Relaxed structures: Pnma MoO3(100) on R-3m KPrS2(10-14)

5 cells of MoO3(100) on 2 of KPrS2(10-14), with [02-1] along [1-210]; the film is strained by +3.6% and −1.0% in the plane and −1.9% along its normal. The learned potential PET-MAD placed the film on the substrate, for up to three pairs of terminations. DFT then relaxed up to 6 Å on each side of the interface, with the rest of the substrate held and the rest of the film rigid, and the same atoms of each slab alone.

The interface (12 K, 30 Mo, 90 O, 12 Pr and 24 S atoms), relaxed in r2SCAN+rVV10:
168
Lattice="8.4145 0 0 0 8.7677 0 0 0 50.4" pbc="T T F"
S 0.002 1.022 6.506
S 4.209 1.022 6.506
K 2.106 7.359 6.573
K 6.314 7.359 6.573
Pr 2.103 2.86 6.756
Pr 6.311 2.86 6.756
S -0.001 4.882 6.801
S 4.207 4.882 6.801
S 2.102 3.033 9.563
S 6.31 3.033 9.563
K 4.205 0.628 9.678
K 8.413 0.628 9.678
Pr 4.205 5.048 9.666
Pr 8.412 5.048 9.666
S 2.098 7.008 9.826
S 6.306 7.008 9.826
S 0 5.134 12.591
S 4.207 5.134 12.591
K 2.104 2.711 12.745
K 6.311 2.711 12.745
Pr 2.104 7.095 12.745
Pr 6.311 7.095 12.745
S 0 0.288 12.899
S 4.207 0.288 12.899
S 2.104 7.153 15.625
S 6.311 7.153 15.625
Pr 0 0.346 15.778
Pr 4.207 0.346 15.778
K 0 4.73 15.778
K 4.207 4.73 15.778
S 2.104 2.307 15.932
S 6.311 2.307 15.932
S 0.002 0.401 18.673
S 4.203 0.401 18.673
Pr 2.11 2.355 18.848
Pr 6.299 2.353 18.845
K 2.117 6.754 18.8
K 6.291 6.761 18.838
S 8.409 4.319 18.915
S 4.205 4.318 19.077
S 6.344 2.438 21.669
S 2.1 2.487 21.691
Pr 8.397 4.446 21.756
S 2.053 6.318 21.842
S 6.263 6.266 21.914
Pr 4.189 4.418 21.991
K 0.004 0.011 22.098
K 4.178 0.012 22.255
O 1.619 0.869 24.334
O 4.803 2.953 24.306
O 0.02 4.444 24.308
O 6.862 8.073 24.345
O 3.621 5.986 24.387
Mo 1.616 1.097 26.002
Mo 4.96 2.881 25.998
Mo 8.347 4.619 26.001
Mo 3.34 6.316 26.03
Mo 6.668 8.164 26.012
O 5.89 0.992 26.129
O 2.574 7.905 26.07
O 0.862 2.679 26.166
O 7.598 6.198 26.16
O 6.768 3.551 26.44
O 4.247 4.434 26.401
O 0.037 0.047 26.519
O 3.4 1.787 26.464
O 1.719 5.287 26.461
O 5.114 7.089 26.489
O 1.766 0.839 28.273
O 5.125 2.603 28.305
O 0.066 4.372 28.261
O 3.428 6.14 28.276
O 6.805 7.888 28.291
O 7.682 1.717 28.571
O 2.616 3.46 28.57
O 5.991 5.221 28.565
O 0.934 6.958 28.568
O 4.312 8.724 28.57
Mo 3.557 1.522 28.786
Mo 6.91 3.274 28.785
Mo 1.862 5.028 28.783
Mo 5.242 6.791 28.784
Mo 0.194 8.532 28.784
O 3.473 1.67 30.445
O 6.839 3.424 30.445
O 1.79 5.177 30.445
O 5.156 6.931 30.445
O 0.107 8.684 30.445
O 5.998 0.791 31.012
O 0.949 2.545 31.012
O 4.315 4.298 31.012
O 7.681 6.052 31.012
O 2.632 7.805 31.012
Mo 6.072 0.64 32.678
Mo 1.024 2.394 32.678
Mo 4.389 4.148 32.678
Mo 7.755 5.901 32.678
Mo 2.707 7.655 32.678
O 1.75 0.817 32.889
O 5.116 2.571 32.889
O 0.067 4.324 32.889
O 3.433 6.078 32.889
O 6.799 7.831 32.889
O 7.625 1.751 33.162
O 2.577 3.505 33.162
O 5.943 5.258 33.162
O 0.894 7.012 33.162
O 4.26 8.765 33.162
O 5.928 0.91 34.978
O 0.879 2.664 34.978
O 4.245 4.417 34.978
O 7.611 6.171 34.978
O 2.562 7.925 34.978
O 0.02 0.086 35.251
O 3.385 1.839 35.251
O 6.751 3.593 35.251
O 1.703 5.346 35.251
O 5.068 7.1 35.251
Mo 4.119 0.266 35.462
Mo 7.484 2.019 35.462
Mo 2.436 3.773 35.462
Mo 5.801 5.526 35.462
Mo 0.753 7.28 35.462
O 4.197 0.117 37.128
O 7.562 1.87 37.128
O 2.514 3.624 37.128
O 5.879 5.378 37.128
O 0.831 7.131 37.128
O 1.671 0.995 37.688
O 5.037 2.749 37.688
O 8.403 4.502 37.688
O 3.354 6.256 37.688
O 6.72 8.009 37.688
Mo 1.595 1.142 39.352
Mo 4.961 2.895 39.352
Mo 8.327 4.649 39.352
Mo 3.278 6.402 39.352
Mo 6.644 8.156 39.352
O 5.885 0.945 39.572
O 0.836 2.699 39.572
O 4.202 4.452 39.572
O 7.568 6.206 39.572
O 2.519 7.959 39.572
O 0.024 0.038 39.832
O 3.389 1.791 39.832
O 6.755 3.545 39.832
O 1.707 5.298 39.832
O 5.072 7.052 39.832
O 1.718 0.89 41.665
O 5.084 2.644 41.665
O 0.035 4.397 41.665
O 3.401 6.151 41.665
O 6.767 7.904 41.665
O 7.639 1.722 41.946
O 2.591 3.476 41.946
O 5.956 5.229 41.946
O 0.908 6.983 41.946
O 4.273 8.736 41.946
Mo 3.532 1.539 42.157
Mo 6.898 3.293 42.157
Mo 1.849 5.046 42.157
Mo 5.215 6.8 42.157
Mo 0.167 8.554 42.157
O 3.447 1.693 43.813
O 6.813 3.446 43.813
O 1.764 5.2 43.813
O 5.13 6.954 43.813
O 0.081 8.707 43.813

The strained slab of Pnma MoO3(100) alone (30 Mo and 90 O atoms), relaxed in r2SCAN+rVV10:
120
Lattice="8.4145 0 0 0 8.7677 0 0 0 33.6" pbc="T T F"
O 1.8 0.786 7.109
O 5.165 2.541 7.107
O 0.116 4.295 7.107
O 3.482 6.048 7.108
O 6.848 7.801 7.109
Mo 1.721 0.934 8.765
Mo 5.087 2.688 8.764
Mo 0.038 4.441 8.764
Mo 3.404 6.195 8.765
Mo 6.77 7.949 8.765
O 6.006 0.747 8.987
O 0.958 2.501 8.986
O 4.324 4.254 8.986
O 7.689 6.007 8.986
O 2.641 7.761 8.986
O 3.506 1.613 9.256
O 6.871 3.367 9.256
O 1.823 5.12 9.256
O 5.189 6.874 9.258
O 0.14 8.628 9.258
O 1.822 0.737 11.105
O 5.188 2.49 11.105
O 0.14 4.244 11.105
O 3.506 5.997 11.105
O 6.871 7.751 11.105
O 7.689 1.625 11.368
O 2.642 3.378 11.368
O 6.007 5.132 11.368
O 0.959 6.886 11.368
O 4.324 8.639 11.368
Mo 0.035 0.063 11.594
Mo 3.401 1.817 11.594
Mo 6.767 3.57 11.594
Mo 1.719 5.324 11.594
Mo 5.084 7.078 11.594
O 3.475 1.673 13.256
O 6.841 3.426 13.256
O 1.792 5.18 13.256
O 5.158 6.933 13.256
O 0.109 8.687 13.256
O 6 0.794 13.824
O 0.951 2.547 13.824
O 4.317 4.301 13.824
O 7.683 6.054 13.824
O 2.634 7.808 13.824
Mo 6.074 0.643 15.489
Mo 1.026 2.397 15.489
Mo 4.391 4.15 15.489
Mo 7.757 5.904 15.489
Mo 2.708 7.657 15.489
O 1.752 0.82 15.7
O 5.118 2.573 15.7
O 0.069 4.327 15.7
O 3.435 6.08 15.7
O 6.801 7.834 15.7
O 4.262 0 15.973
O 7.627 1.754 15.973
O 2.579 3.507 15.973
O 5.944 5.261 15.973
O 0.896 7.014 15.973
O 5.93 0.913 17.789
O 0.881 2.667 17.789
O 4.247 4.42 17.789
O 7.613 6.174 17.789
O 2.564 7.927 17.789
O 0.022 0.088 18.062
O 3.387 1.842 18.062
O 6.753 3.595 18.062
O 1.704 5.349 18.062
O 5.07 7.103 18.062
Mo 4.12 0.268 18.273
Mo 7.486 2.022 18.273
Mo 2.438 3.775 18.273
Mo 5.803 5.529 18.273
Mo 0.755 7.282 18.273
O 4.198 0.119 19.939
O 7.564 1.873 19.939
O 2.515 3.627 19.939
O 5.881 5.38 19.939
O 0.833 7.134 19.939
O 1.673 0.998 20.499
O 5.039 2.751 20.499
O 8.405 4.505 20.499
O 3.356 6.258 20.499
O 6.722 8.012 20.499
Mo 1.597 1.144 22.163
Mo 4.963 2.898 22.163
Mo 8.329 4.651 22.163
Mo 3.28 6.405 22.163
Mo 6.646 8.158 22.163
O 5.887 0.948 22.384
O 0.838 2.701 22.384
O 4.204 4.455 22.384
O 7.57 6.208 22.384
O 2.521 7.962 22.384
O 0.026 0.04 22.643
O 3.391 1.794 22.643
O 6.757 3.547 22.643
O 1.708 5.301 22.643
O 5.074 7.054 22.643
O 1.72 0.893 24.476
O 5.086 2.646 24.476
O 0.037 4.4 24.476
O 3.403 6.153 24.476
O 6.769 7.907 24.476
O 7.641 1.725 24.757
O 2.592 3.478 24.757
O 5.958 5.232 24.757
O 0.909 6.986 24.757
O 4.275 8.739 24.757
Mo 3.534 1.542 24.968
Mo 6.9 3.296 24.968
Mo 1.851 5.049 24.968
Mo 5.217 6.803 24.968
Mo 0.169 8.556 24.968
O 3.449 1.696 26.624
O 6.815 3.449 26.624
O 1.766 5.203 26.624
O 5.132 6.956 26.624
O 0.083 8.71 26.624
